Relaxed structures from a DFT study of gaseous Mo(CO)2(CNMe); name: dicarbonyl(methyl isocyanide)molybdenum

They can include metastable forms and fragments. An ion may have rearranged or come apart. Learned potentials proposed many of the starting structures.

The neutral form of Mo(CO)2(CNMe) (4 C, 3 H, 1 Mo, 1 N and 2 O atoms, singlet), relaxed in ωB97X-D3(BJ):
11
pbc="F F F"
Mo -1.626 -0.624 1.657
C -0.571 -2.156 1.303
O 0.091 -3.07 1.034
C -2.399 -0.943 -0.041
O -2.818 -1.141 -1.105
C -0.25 0.413 0.719
N 0.576 1.014 0.139
C 1.556 1.526 -0.751
H 2.47 0.932 -0.681
H 1.788 2.562 -0.498
H 1.184 1.486 -1.777

The cation of Mo(CO)2(CNMe) (4 C, 3 H, 1 Mo, 1 N and 2 O atoms, charge +1, doublet), relaxed in ωB97X-D3(BJ):
11
pbc="F F F"
Mo -1.742 -0.543 1.55
C -0.762 -2.21 1.311
O -0.192 -3.173 1.109
C -2.443 -1.102 -0.181
O -2.798 -1.457 -1.201
C -0.228 0.452 0.588
N 0.627 0.991 0.032
C 1.691 1.643 -0.671
H 1.317 1.958 -1.645
H 2.509 0.935 -0.797
H 2.02 2.507 -0.096

The anion of Mo(CO)2(CNMe) (4 C, 3 H, 1 Mo, 1 N and 2 O atoms, charge -1, doublet), relaxed in ωB97X-D3(BJ):
11
pbc="F F F"
Mo -1.663 -0.659 1.348
C -0.636 -2.253 1.27
O 0.009 -3.221 1.179
C -1.8 -0.999 -0.516
O -1.846 -1.233 -1.66
C -0.049 0.223 0.882
N 0.992 0.786 0.584
C 1.198 1.662 -0.548
H 2.06 1.322 -1.129
H 1.412 2.679 -0.203
H 0.323 1.693 -1.208
